Relaxed structures from a DFT study of B substituting for Si at the (113) twin boundary in C54 TiSi2

They can include metastable forms and reference structures, such as a clean host or a free molecule. Learned potentials proposed many of the starting structures, and made any amorphous part.

A periodic cell (1 B, 95 Si and 48 Ti atoms), relaxed in r2SCAN with the first 20 atoms held:
144
Lattice="9.5151 0 0 3.6002 7.5218 0 0 0 28.5201" pbc="T T T"
Si 4.846 6.03 0.62
Si 9.604 6.03 0.62
Si 2.332 2.714 0.798
Si 7.089 2.714 0.798
Si 7.17 7.119 0.988
Si 11.927 7.119 0.988
Ti 4.736 3.611 1.325
Ti 9.494 3.611 1.325
Ti 1.089 0.76 1.959
Ti 5.847 0.76 1.959
Si 5.851 3.106 26.731
Si 10.609 3.106 26.731
Si 4.641 5.986 26.879
Si 9.398 5.986 26.879
Ti 3.598 1.864 27.319
Ti 8.355 1.864 27.319
Si 1.187 0.91 28.019
Si 5.945 0.91 28.019
Ti 2.397 4.916 28.019
Ti 7.155 4.916 28.019
Si 2.341 4.872 2.138
Si 7.097 4.873 2.137
Si 3.516 1.917 2.777
Si 8.274 1.917 2.776
Si 4.779 5.938 3.023
Si 9.535 5.939 3.022
Si 5.908 3.099 3.526
Si 10.666 3.099 3.528
Ti 7.123 7.076 3.675
Ti 11.881 7.077 3.675
Ti 3.506 4.197 4.328
Ti 8.263 4.197 4.325
Si 1.108 0.75 4.509
Si 5.861 0.751 4.506
Si 5.899 5.367 5.149
Si 10.659 5.365 5.142
Si 3.545 1.849 5.292
Si 8.307 1.852 5.292
Si 3.56 6.488 5.868
Si 8.314 6.484 5.867
Ti 5.901 3.003 6.074
Ti 10.661 3.005 6.078
Ti 2.305 0.12 6.679
Ti 7.063 0.121 6.668
Si 3.49 4.176 6.87
Si 8.251 4.171 6.869
Si 4.659 1.274 7.463
Si 9.412 1.285 7.474
Si 5.937 5.286 7.648
Si 10.682 5.291 7.633
Si 2.35 2.396 8.249
Si 7.11 2.395 8.232
Ti 8.281 6.442 8.415
Ti 3.528 6.454 8.418
Ti 4.699 3.544 9.007
Ti 9.458 3.554 9.019
Si 2.27 0.1 9.243
Si 7.031 0.091 9.216
Si 2.313 4.686 9.787
Si 7.043 4.703 9.837
Si 4.71 1.18 9.986
Si 9.511 1.2 10.003
Si 4.719 5.825 10.575
Si 9.478 5.822 10.557
Ti 7.078 2.34 10.804
Ti 2.323 2.353 10.839
Ti 7.076 6.954 11.399
Ti 11.839 7.02 11.382
Si 4.797 3.54 11.481
Si 9.396 3.536 11.583
Si 5.82 0.581 12.134
Si 11.683 4.694 12.24
Si 1.054 0.581 12.278
Si 7.172 4.535 12.447
Si 8.349 1.872 13.023
Si 3.52 1.502 13.06
B 3.526 3.492 13.103
Ti 4.58 5.659 13.102
Ti 9.39 5.744 13.094
Ti 5.829 2.757 13.735
Ti 10.746 2.797 13.694
Si 11.789 6.839 13.81
Si 6.877 6.793 13.87
Si 6.076 4.838 15.027
Si 10.833 4.86 15.03
Si 1.244 0.367 15.09
Si 4.877 0.92 15.182
Si 7.351 1.167 15.222
Ti 3.677 3.685 15.53
Ti 8.384 3.673 15.514
Ti 12.147 6.64 16.232
Si 1.318 2.562 16.273
Ti 7.269 6.622 16.313
Si 6.015 2.769 16.464
Si 4.886 5.506 17.005
Si 9.617 5.545 16.966
Si 8.476 1.497 17.241
Si 3.539 1.566 17.156
Si 2.462 4.368 17.726
Ti 6.011 0.402 17.849
Si 7.282 4.41 17.77
Ti 1.28 0.362 17.873
Ti 9.645 3.29 18.517
Ti 4.847 3.29 18.584
Si 12.02 6.711 18.744
Si 7.279 6.752 18.79
Si 7.246 2.123 19.329
Si 2.49 2.111 19.359
Si 4.825 5.642 19.521
Si 9.59 5.637 19.503
Si 4.808 1.045 20.078
Si 9.565 1.028 20.07
Ti 2.463 4.497 20.29
Ti 7.224 4.494 20.307
Ti 6.046 7.416 20.894
Ti 10.808 7.414 20.875
Si 9.622 3.347 21.084
Si 4.861 3.357 21.116
Si 3.685 6.266 21.674
Si 8.449 6.271 21.672
Si 2.405 2.262 21.868
Si 7.165 2.255 21.86
Si 5.986 5.168 22.432
Si 10.746 5.162 22.422
Ti 4.808 1.108 22.64
Ti 9.564 1.109 22.633
Ti 8.387 4.028 23.241
Ti 3.626 4.031 23.252
Si 6.055 7.484 23.439
Si 10.811 7.48 23.43
Si 6.03 2.873 24.053
Si 10.784 2.87 24.053
Si 3.591 6.404 24.197
Si 8.348 6.402 24.195
Si 3.569 1.78 24.773
Si 8.326 1.777 24.768
Ti 6.01 5.228 24.974
Ti 10.767 5.228 24.97
Ti 1.215 0.682 25.579
Ti 5.973 0.681 25.578
Si 3.626 4.048 25.824
Si 8.386 4.047 25.82
Si 7.163 7.048 26.362
Si 11.92 7.048 26.36

A periodic cell (96 Si and 48 Ti atoms), relaxed in r2SCAN with the first 20 atoms held:
144
Lattice="9.5151 0 0 3.6002 7.5218 0 0 0 28.5201" pbc="T T T"
Si 4.846 6.03 0.62
Si 9.604 6.03 0.62
Si 2.332 2.714 0.798
Si 7.089 2.714 0.798
Si 7.17 7.119 0.988
Si 11.927 7.119 0.988
Ti 4.736 3.611 1.325
Ti 9.494 3.611 1.325
Ti 1.089 0.76 1.959
Ti 5.847 0.76 1.959
Si 5.851 3.106 26.731
Si 10.609 3.106 26.731
Si 4.641 5.986 26.879
Si 9.398 5.986 26.879
Ti 3.598 1.864 27.319
Ti 8.355 1.864 27.319
Si 1.187 0.91 28.019
Si 5.945 0.91 28.019
Ti 2.397 4.916 28.019
Ti 7.155 4.916 28.019
Si 2.342 4.872 2.133
Si 7.097 4.873 2.132
Si 3.518 1.912 2.77
Si 8.276 1.913 2.767
Si 4.78 5.937 3.018
Si 9.535 5.939 3.016
Si 5.912 3.094 3.517
Si 10.67 3.094 3.517
Ti 7.124 7.073 3.669
Ti 11.883 7.076 3.667
Ti 3.512 4.189 4.316
Ti 8.269 4.191 4.312
Si 1.111 0.746 4.5
Si 5.864 0.747 4.498
Si 5.905 5.357 5.136
Si 10.666 5.356 5.123
Si 3.549 1.842 5.28
Si 8.309 1.848 5.276
Si 3.567 6.478 5.849
Si 8.322 6.473 5.851
Ti 5.905 2.994 6.06
Ti 10.666 2.998 6.061
Ti 7.072 0.111 6.646
Ti 2.313 0.106 6.66
Si 3.5 4.167 6.851
Si 8.254 4.162 6.851
Si 4.668 1.257 7.444
Si 9.42 1.275 7.446
Si 5.944 5.271 7.632
Si 10.677 5.285 7.604
Si 2.357 2.373 8.216
Si 7.119 2.378 8.208
Ti 3.539 6.449 8.39
Ti 8.289 6.428 8.395
Ti 4.707 3.521 8.987
Ti 9.464 3.544 8.993
Si 2.284 0.084 9.217
Si 7.042 0.071 9.187
Si 2.341 4.662 9.701
Si 7.046 4.683 9.816
Si 4.73 1.153 9.971
Si 9.519 1.193 9.966
Si 4.715 5.827 10.549
Si 9.474 5.81 10.538
Ti 2.328 2.346 10.798
Ti 7.097 2.313 10.777
Si 4.888 3.541 11.448
Ti 7.081 6.901 11.37
Ti 11.849 7.025 11.352
Si 9.343 3.491 11.557
Si 5.871 0.552 12.125
Si 11.489 4.701 12.069
Si 1.053 0.598 12.19
Si 7.196 4.505 12.466
Si 3.57 1.369 12.912
Si 8.325 1.822 13.033
Ti 4.643 5.749 13.077
Ti 9.397 5.716 13.092
Si 3.468 3.592 13.345
Ti 5.87 2.725 13.749
Ti 10.678 2.753 13.689
Si 11.795 6.814 13.794
Si 6.971 6.753 13.873
Si 10.868 4.811 15.04
Si 6.062 4.839 15.057
Si 1.253 0.353 15.151
Si 4.772 1.011 15.205
Si 7.295 1.105 15.244
Ti 8.389 3.66 15.526
Ti 3.716 3.719 15.765
Ti 12.155 6.616 16.241
Si 1.33 2.545 16.31
Ti 7.293 6.619 16.332
Si 6.066 2.763 16.505
Si 9.631 5.531 16.974
Si 4.924 5.542 17.06
Si 3.528 1.545 17.216
Si 8.482 1.49 17.233
Si 2.429 4.388 17.805
Si 7.306 4.415 17.792
Ti 1.282 0.369 17.921
Ti 6.017 0.392 17.864
Ti 9.638 3.282 18.543
Ti 4.842 3.295 18.604
Si 12.026 6.721 18.767
Si 7.279 6.752 18.814
Si 7.254 2.119 19.338
Si 2.482 2.119 19.403
Si 9.596 5.633 19.523
Si 4.828 5.643 19.558
Si 4.811 1.043 20.092
Si 9.566 1.031 20.101
Ti 2.465 4.502 20.333
Ti 7.23 4.49 20.327
Ti 6.047 7.418 20.916
Ti 10.806 7.415 20.892
Si 9.625 3.347 21.107
Si 4.865 3.355 21.133
Si 3.685 6.275 21.696
Si 8.449 6.272 21.685
Si 2.407 2.258 21.894
Si 7.165 2.256 21.873
Si 5.987 5.168 22.446
Si 10.743 5.165 22.443
Ti 4.812 1.107 22.654
Ti 9.567 1.11 22.654
Ti 3.626 4.034 23.263
Ti 8.384 4.03 23.254
Si 10.813 7.482 23.443
Si 6.057 7.482 23.455
Si 6.029 2.874 24.062
Si 10.782 2.874 24.069
Si 3.593 6.404 24.212
Si 8.35 6.402 24.206
Si 3.57 1.781 24.78
Si 8.325 1.779 24.777
Ti 6.014 5.228 24.983
Ti 10.77 5.229 24.981
Ti 1.214 0.684 25.586
Ti 5.973 0.682 25.583
Si 3.627 4.048 25.831
Si 8.386 4.047 25.827
Si 7.163 7.049 26.37
Si 11.92 7.05 26.369

A periodic cell (1 B, 95 Si and 48 Ti atoms), relaxed in r2SCAN with the first 20 atoms held:
144
Lattice="9.5151 0 0 3.6002 7.5218 0 0 0 28.5201" pbc="T T T"
Si 4.846 6.03 0.62
Si 9.604 6.03 0.62
Si 2.332 2.714 0.798
Si 7.089 2.714 0.798
Si 7.17 7.119 0.988
Si 11.927 7.119 0.988
Ti 4.736 3.611 1.325
Ti 9.494 3.611 1.325
Ti 1.089 0.76 1.959
Ti 5.847 0.76 1.959
Si 5.851 3.106 26.731
Si 10.609 3.106 26.731
Si 4.641 5.986 26.879
Si 9.398 5.986 26.879
Ti 3.598 1.864 27.319
Ti 8.355 1.864 27.319
Si 1.187 0.91 28.019
Si 5.945 0.91 28.019
Ti 2.397 4.916 28.019
Ti 7.155 4.916 28.019
Si 2.342 4.866 2.141
Si 7.099 4.866 2.138
Si 3.517 1.9 2.774
Si 8.274 1.899 2.772
Si 4.784 5.923 3.021
Si 9.543 5.923 3.021
Si 5.919 3.074 3.522
Si 10.675 3.075 3.527
Ti 7.13 7.053 3.676
Ti 11.888 7.054 3.679
Ti 3.517 4.166 4.325
Ti 8.275 4.167 4.32
Si 1.114 0.719 4.507
Si 5.868 0.721 4.507
Si 5.91 5.326 5.141
Si 10.667 5.325 5.143
Si 3.56 1.812 5.288
Si 8.317 1.815 5.289
Si 3.577 6.436 5.869
Si 8.331 6.436 5.862
Ti 5.912 2.958 6.071
Ti 10.676 2.956 6.082
Ti 2.322 0.068 6.663
Ti 7.08 0.066 6.659
Si 3.504 4.117 6.873
Si 8.269 4.12 6.865
Si 4.677 1.217 7.462
Si 9.431 1.214 7.464
Si 5.953 5.225 7.635
Si 10.709 5.228 7.64
Si 7.134 2.326 8.205
Si 2.373 2.319 8.254
Ti 3.551 6.373 8.427
Ti 8.299 6.38 8.412
Ti 4.727 3.467 9.007
Ti 9.485 3.476 9.019
Si 2.291 0.009 9.215
Si 7.05 0.026 9.209
Si 2.329 4.592 9.82
Si 7.085 4.626 9.811
Si 4.716 1.114 10.004
Si 9.547 1.113 9.986
Si 9.531 5.753 10.536
Si 4.767 5.708 10.575
Ti 7.082 2.277 10.752
Ti 2.381 2.251 10.858
Ti 7.13 6.822 11.305
Ti 11.893 6.867 11.339
Si 4.781 3.401 11.524
Si 9.443 3.49 11.584
Si 5.848 0.527 12.149
Si 1.241 0.452 12.274
Si 2.275 4.54 12.334
Si 7.171 4.472 12.414
Si 8.482 1.563 12.633
Ti 4.635 5.568 13.111
Ti 9.415 5.719 13.093
B 3.58 3.2 13.163
Ti 10.704 2.708 13.749
Si 6.974 6.715 13.727
Ti 5.918 2.711 13.764
Si 11.8 6.724 13.766
Si 3.579 1.562 14.493
Si 8.206 1.505 14.895
Si 1.211 0.415 15.118
Si 5.85 0.412 15.068
Si 6.082 4.856 15.063
Si 10.768 4.872 15.062
Ti 3.633 3.893 15.541
Ti 8.4 3.908 15.61
Ti 7.327 6.756 16.193
Ti 12.075 6.766 16.214
Si 6.028 2.67 16.367
Si 10.783 2.666 16.359
Si 4.853 5.63 16.992
Si 9.615 5.64 17.022
Si 3.564 1.65 17.064
Si 8.341 1.596 17.268
Si 2.443 4.458 17.741
Si 7.197 4.462 17.759
Ti 1.246 0.473 17.861
Ti 5.975 0.482 17.876
Ti 4.831 3.359 18.535
Ti 9.597 3.369 18.54
Si 7.239 6.82 18.72
Si 11.997 6.804 18.738
Si 2.486 2.19 19.319
Si 7.193 2.199 19.374
Si 4.801 5.712 19.501
Si 9.557 5.718 19.517
Si 4.773 1.099 20.07
Si 9.547 1.095 20.069
Ti 2.438 4.565 20.284
Ti 7.192 4.575 20.293
Ti 6.025 7.469 20.87
Ti 10.785 7.473 20.88
Si 4.832 3.412 21.087
Si 9.591 3.41 21.087
Si 3.667 6.319 21.665
Si 8.423 6.325 21.669
Si 2.382 2.313 21.844
Si 7.144 2.31 21.868
Si 5.969 5.208 22.425
Si 10.729 5.209 22.421
Ti 4.789 1.157 22.631
Ti 9.547 1.153 22.628
Ti 3.611 4.066 23.243
Ti 8.371 4.068 23.244
Si 2.437 0 23.423
Si 10.795 7.518 23.428
Si 10.773 2.898 24.048
Si 6.01 2.901 24.056
Si 3.579 6.436 24.189
Si 8.337 6.437 24.191
Si 3.559 1.8 24.77
Si 8.319 1.799 24.77
Ti 6.001 5.253 24.964
Ti 10.758 5.251 24.964
Ti 1.208 0.697 25.578
Ti 5.965 0.698 25.579
Si 3.616 4.061 25.82
Si 8.375 4.06 25.82
Si 7.159 7.057 26.36
Si 11.917 7.056 26.361

A periodic cell (1 B, 95 Si and 48 Ti atoms), relaxed in r2SCAN with the first 20 atoms held:
144
Lattice="9.5151 0 0 3.6002 7.5218 0 0 0 28.5201" pbc="T T T"
Si 4.846 6.03 0.62
Si 9.604 6.03 0.62
Si 2.332 2.714 0.798
Si 7.089 2.714 0.798
Si 7.17 7.119 0.988
Si 11.927 7.119 0.988
Ti 4.736 3.611 1.325
Ti 9.494 3.611 1.325
Ti 1.089 0.76 1.959
Ti 5.847 0.76 1.959
Si 5.851 3.106 26.731
Si 10.609 3.106 26.731
Si 4.641 5.986 26.879
Si 9.398 5.986 26.879
Ti 3.598 1.864 27.319
Ti 8.355 1.864 27.319
Si 1.187 0.91 28.019
Si 5.945 0.91 28.019
Ti 2.397 4.916 28.019
Ti 7.155 4.916 28.019
Si 2.345 4.868 2.139
Si 7.102 4.868 2.139
Si 3.52 1.901 2.772
Si 8.277 1.901 2.771
Si 4.789 5.925 3.021
Si 9.546 5.925 3.021
Si 5.919 3.079 3.522
Si 10.677 3.08 3.521
Ti 7.134 7.057 3.678
Ti 11.891 7.058 3.676
Ti 3.52 4.171 4.324
Ti 8.279 4.171 4.324
Si 1.118 0.726 4.505
Si 5.877 0.725 4.506
Si 5.917 5.332 5.144
Si 10.672 5.338 5.146
Si 3.565 1.82 5.287
Si 8.321 1.819 5.286
Si 3.58 6.445 5.862
Si 8.34 6.444 5.865
Ti 5.924 2.964 6.068
Ti 10.681 2.969 6.067
Ti 2.328 0.073 6.658
Ti 7.089 0.072 6.665
Si 3.524 4.133 6.872
Si 8.275 4.132 6.875
Si 9.444 1.225 7.446
Si 4.682 1.223 7.453
Si 5.962 5.231 7.643
Si 10.727 5.235 7.65
Si 2.384 2.341 8.206
Si 7.136 2.332 8.206
Ti 3.56 6.397 8.414
Ti 8.314 6.392 8.418
Ti 4.731 3.483 9.034
Ti 9.491 3.481 9.028
Si 2.3 0.03 9.203
Si 7.085 0.015 9.238
Si 7.078 4.65 9.835
Si 2.336 4.672 9.842
Si 4.775 1.11 9.972
Si 9.476 1.115 9.981
Si 4.772 5.739 10.563
Si 9.546 5.765 10.561
Ti 2.332 2.323 10.743
Ti 7.083 2.301 10.738
Ti 7.147 6.843 11.329
Ti 11.901 6.874 11.454
Si 4.694 3.509 11.622
Si 9.517 3.504 11.594
Si 1.232 0.458 12.005
Si 5.956 0.474 12.175
Si 7.239 4.445 12.484
Si 2.4 4.514 12.53
Si 3.697 1.547 12.618
Si 8.406 1.726 12.692
Ti 4.636 5.735 13.148
Ti 9.497 5.685 13.113
B 9.565 0.291 13.71
Si 7.139 6.633 13.741
Ti 5.951 2.614 13.758
Ti 10.716 2.559 13.755
Si 3.568 1.47 14.877
Si 8.085 1.46 14.921
Si 6.053 4.796 15.04
Si 10.896 4.801 14.973
Si 6.009 0.173 15.084
Si 1.285 0.411 15.36
Ti 8.415 3.863 15.545
Ti 3.667 3.848 15.621
Ti 12.048 6.739 16.08
Ti 7.278 6.743 16.188
Si 6.032 2.608 16.368
Si 10.765 2.673 16.379
Si 4.835 5.63 16.988
Si 9.619 5.603 16.973
Si 3.575 1.578 17.263
Si 8.36 1.559 17.269
Si 7.207 4.427 17.729
Si 2.436 4.454 17.749
Ti 5.991 0.439 17.898
Ti 1.225 0.455 17.926
Ti 4.837 3.35 18.535
Ti 9.592 3.346 18.552
Si 7.244 6.783 18.733
Si 11.99 6.787 18.702
Si 2.441 2.193 19.375
Si 7.193 2.187 19.363
Si 4.787 5.705 19.506
Si 9.542 5.707 19.488
Si 4.775 1.076 20.078
Si 9.519 1.081 20.089
Ti 2.424 4.563 20.29
Ti 7.184 4.558 20.285
Ti 6.017 7.459 20.877
Ti 10.776 7.455 20.872
Si 4.825 3.396 21.088
Si 9.584 3.4 21.096
Si 3.663 6.309 21.671
Si 8.422 6.309 21.669
Si 2.379 2.299 21.869
Si 7.134 2.299 21.864
Si 5.963 5.2 22.422
Si 10.72 5.201 22.425
Ti 4.784 1.145 22.633
Ti 9.542 1.145 22.637
Ti 3.607 4.059 23.245
Ti 8.362 4.06 23.246
Si 6.034 7.509 23.427
Si 10.791 7.511 23.426
Si 6.006 2.894 24.055
Si 10.764 2.896 24.056
Si 3.574 6.43 24.193
Si 8.332 6.43 24.192
Si 3.555 1.794 24.772
Si 8.312 1.795 24.773
Ti 6 5.247 24.966
Ti 10.757 5.247 24.966
Ti 1.204 0.694 25.579
Ti 5.962 0.694 25.579
Si 3.617 4.058 25.821
Si 8.375 4.058 25.821
Si 7.157 7.054 26.362
Si 11.914 7.054 26.363

A periodic cell (1 B, 95 Si and 48 Ti atoms), relaxed in r2SCAN with the first 20 atoms held:
144
Lattice="9.5151 0 0 3.6002 7.5218 0 0 0 28.5201" pbc="T T T"
Si 4.846 6.03 0.62
Si 9.604 6.03 0.62
Si 2.332 2.714 0.798
Si 7.089 2.714 0.798
Si 7.17 7.119 0.988
Si 11.927 7.119 0.988
Ti 4.736 3.611 1.325
Ti 9.494 3.611 1.325
Ti 1.089 0.76 1.959
Ti 5.847 0.76 1.959
Si 5.851 3.106 26.731
Si 10.609 3.106 26.731
Si 4.641 5.986 26.879
Si 9.398 5.986 26.879
Ti 3.598 1.864 27.319
Ti 8.355 1.864 27.319
Si 1.187 0.91 28.019
Si 5.945 0.91 28.019
Ti 2.397 4.916 28.019
Ti 7.155 4.916 28.019
Si 2.348 4.866 2.135
Si 7.105 4.865 2.136
Si 3.522 1.891 2.765
Si 8.279 1.895 2.766
Si 4.795 5.92 3.017
Si 9.548 5.921 3.016
Si 5.928 3.069 3.514
Si 10.685 3.069 3.511
Ti 7.14 7.048 3.676
Ti 11.899 7.051 3.671
Ti 3.531 4.157 4.31
Ti 8.288 4.158 4.312
Si 1.127 0.715 4.498
Si 5.886 0.712 4.502
Si 5.927 5.314 5.134
Si 10.687 5.316 5.118
Si 3.578 1.805 5.276
Si 8.334 1.805 5.277
Si 3.596 6.427 5.846
Si 8.354 6.423 5.856
Ti 5.935 2.945 6.06
Ti 10.692 2.95 6.053
Ti 2.349 0.046 6.639
Ti 7.106 0.05 6.65
Si 3.538 4.112 6.852
Si 8.285 4.106 6.857
Si 4.702 1.193 7.441
Si 9.461 1.2 7.439
Si 5.985 5.21 7.634
Si 10.711 5.213 7.599
Si 2.408 2.3 8.172
Si 7.161 2.302 8.192
Ti 3.578 6.368 8.389
Ti 8.34 6.362 8.409
Ti 4.762 3.444 8.997
Ti 9.508 3.457 9.002
Si 5.927 7.52 9.187
Si 10.708 7.5 9.221
Si 2.334 4.608 9.714
Si 7.118 4.618 9.824
Si 4.809 1.066 9.965
Si 9.539 1.076 9.965
Si 4.795 5.742 10.523
Si 9.553 5.733 10.574
Ti 2.361 2.231 10.707
Ti 7.122 2.264 10.727
Ti 7.141 6.824 11.342
Ti 11.922 6.814 11.405
Si 4.815 3.438 11.555
Si 9.483 3.456 11.568
Si 2.547 4.326 12.091
Si 6.001 0.44 12.217
Si 1.167 0.483 12.221
Si 7.277 4.426 12.511
Si 3.761 1.528 12.613
Si 8.493 1.569 12.638
Ti 4.756 5.637 13.058
Ti 9.528 5.616 13.174
Ti 5.94 2.642 13.762
Ti 10.761 2.811 13.782
Si 7.151 6.636 13.772
Si 11.91 5.656 13.93
Si 3.495 1.548 14.88
Si 8.245 1.487 14.884
Si 6.005 4.818 15.083
Si 5.982 0.373 15.184
Si 1.119 0.495 15.175
B 10.603 4.738 15.209
Ti 8.379 3.931 15.536
Ti 3.562 3.968 15.612
Ti 7.247 6.788 16.216
Ti 11.986 6.772 16.196
Si 5.983 2.645 16.378
Si 10.735 2.801 16.376
Si 9.634 5.628 16.897
Si 4.808 5.668 17.026
Si 3.561 1.614 17.275
Si 8.316 1.622 17.268
Si 7.186 4.459 17.742
Si 2.417 4.487 17.803
Ti 1.203 0.505 17.916
Ti 5.969 0.463 17.913
Ti 4.818 3.383 18.557
Ti 9.571 3.376 18.575
Si 7.229 6.814 18.743
Si 11.976 6.821 18.744
Si 2.42 2.221 19.381
Si 7.17 2.209 19.376
Si 4.778 5.727 19.526
Si 9.529 5.732 19.49
Si 4.755 1.106 20.091
Si 9.512 1.103 20.1
Ti 2.412 4.583 20.318
Ti 7.172 4.577 20.295
Ti 6.004 7.481 20.885
Ti 10.756 7.475 20.889
Si 4.813 3.416 21.103
Si 9.568 3.421 21.11
Si 3.648 6.332 21.684
Si 8.412 6.325 21.67
Si 2.369 2.316 21.879
Si 7.127 2.314 21.876
Si 5.955 5.214 22.431
Si 10.704 5.218 22.44
Ti 4.776 1.158 22.643
Ti 9.533 1.161 22.646
Ti 3.596 4.074 23.255
Ti 8.351 4.073 23.256
Si 2.426 0.001 23.434
Si 7.183 0.001 23.436
Si 5.996 2.905 24.062
Si 10.754 2.907 24.064
Si 3.569 6.441 24.201
Si 8.326 6.442 24.196
Si 3.55 1.802 24.777
Si 8.306 1.803 24.779
Ti 5.997 5.255 24.969
Ti 10.754 5.255 24.973
Ti 1.199 0.7 25.583
Ti 5.956 0.7 25.583
Si 3.613 4.061 25.826
Si 8.37 4.062 25.827
Si 7.154 7.057 26.368
Si 11.911 7.058 26.37

A periodic cell (1 B, 95 Si and 48 Ti atoms), relaxed in r2SCAN with the first 20 atoms held:
144
Lattice="9.5151 0 0 3.6002 7.5218 0 0 0 28.5201" pbc="T T T"
Si 4.846 6.03 0.62
Si 9.604 6.03 0.62
Si 2.332 2.714 0.798
Si 7.089 2.714 0.798
Si 7.17 7.119 0.988
Si 11.927 7.119 0.988
Ti 4.736 3.611 1.325
Ti 9.494 3.611 1.325
Ti 1.089 0.76 1.959
Ti 5.847 0.76 1.959
Si 5.851 3.106 26.731
Si 10.609 3.106 26.731
Si 4.641 5.986 26.879
Si 9.398 5.986 26.879
Ti 3.598 1.864 27.319
Ti 8.355 1.864 27.319
Si 1.187 0.91 28.019
Si 5.945 0.91 28.019
Ti 2.397 4.916 28.019
Ti 7.155 4.916 28.019
Si 2.348 4.871 2.134
Si 7.106 4.871 2.132
Si 3.523 1.905 2.768
Si 8.28 1.905 2.768
Si 4.79 5.933 3.018
Si 9.55 5.932 3.018
Si 5.923 3.086 3.513
Si 10.681 3.086 3.515
Ti 7.139 7.065 3.67
Ti 11.896 7.065 3.671
Ti 3.526 4.178 4.314
Ti 8.284 4.18 4.311
Si 1.125 0.736 4.499
Si 5.885 0.735 4.498
Si 5.926 5.345 5.131
Si 10.681 5.344 5.133
Si 3.572 1.83 5.278
Si 8.329 1.834 5.276
Si 3.589 6.457 5.85
Si 8.346 6.46 5.853
Ti 5.93 2.981 6.054
Ti 10.691 2.98 6.06
Ti 2.339 0.089 6.648
Ti 7.1 0.085 6.649
Si 3.529 4.145 6.858
Si 8.292 4.148 6.851
Si 4.697 1.239 7.442
Si 9.458 1.24 7.439
Si 5.973 5.255 7.624
Si 10.736 5.252 7.631
Si 2.395 2.354 8.205
Si 7.155 2.357 8.175
Ti 3.568 6.414 8.394
Ti 8.334 6.409 8.4
Ti 4.752 3.497 8.995
Ti 9.503 3.513 9.006
Si 2.333 0.042 9.19
Si 7.077 0.053 9.207
Si 2.331 4.672 9.822
Si 7.11 4.677 9.805
Si 4.773 1.135 9.972
Si 9.514 1.152 9.962
Si 4.781 5.762 10.509
Si 9.562 5.796 10.554
Ti 7.074 2.328 10.69
Ti 2.397 2.308 10.763
Ti 7.149 6.924 11.374
Ti 11.902 6.908 11.39
Si 4.759 3.481 11.564
Si 9.511 3.512 11.567
Si 1.289 0.51 12.025
Si 5.884 0.555 12.167
Si 2.564 4.325 12.412
Si 7.218 4.53 12.381
Si 8.333 1.74 12.635
Ti 4.743 5.712 13.013
Si 3.619 1.848 13.072
Ti 9.47 5.721 13.105
B 9.483 0.299 13.513
Ti 10.592 2.642 13.747
Ti 6.058 2.675 13.748
Si 11.919 6.195 13.815
Si 7.092 6.801 13.822
Si 8.285 1.435 14.916
Si 6.057 4.846 14.993
Si 5.952 0.395 15.219
Si 10.666 4.749 15.159
Si 2.486 1.129 15.261
Ti 3.577 3.781 15.417
Ti 8.35 3.841 15.646
Si 5.984 2.623 16.35
Ti 7.306 6.665 16.272
Ti 11.946 6.709 16.264
Si 10.615 2.644 16.42
Si 4.801 5.585 16.944
Si 9.576 5.582 17.081
Si 3.676 1.555 17.221
Si 8.345 1.535 17.291
Si 2.438 4.386 17.717
Si 7.143 4.413 17.787
Ti 1.238 0.411 17.912
Ti 5.983 0.418 17.932
Ti 4.824 3.331 18.556
Ti 9.574 3.325 18.59
Si 11.986 6.747 18.766
Si 7.226 6.761 18.775
Si 2.456 2.152 19.335
Si 7.181 2.162 19.392
Si 4.783 5.677 19.507
Si 9.54 5.668 19.56
Si 4.763 1.062 20.106
Si 9.524 1.055 20.088
Ti 2.429 4.517 20.296
Ti 7.178 4.532 20.321
Ti 6.005 7.44 20.893
Ti 10.768 7.438 20.902
Si 4.823 3.376 21.108
Si 9.587 3.37 21.122
Si 3.657 6.282 21.679
Si 8.406 6.296 21.694
Si 2.376 2.282 21.868
Si 7.137 2.278 21.887
Si 5.953 5.184 22.44
Si 10.718 5.183 22.434
Ti 9.541 1.122 22.646
Ti 4.782 1.131 22.652
Ti 3.599 4.046 23.256
Ti 8.358 4.048 23.258
Si 6.033 7.498 23.441
Si 10.791 7.493 23.444
Si 6.002 2.886 24.067
Si 10.763 2.883 24.058
Si 3.572 6.416 24.202
Si 8.332 6.418 24.208
Si 3.55 1.788 24.779
Si 8.31 1.787 24.777
Ti 6.001 5.239 24.976
Ti 10.758 5.236 24.975
Ti 1.2 0.689 25.583
Ti 5.958 0.69 25.585
Si 3.619 4.053 25.828
Si 8.377 4.052 25.828
Si 7.155 7.053 26.369
Si 11.912 7.05 26.37
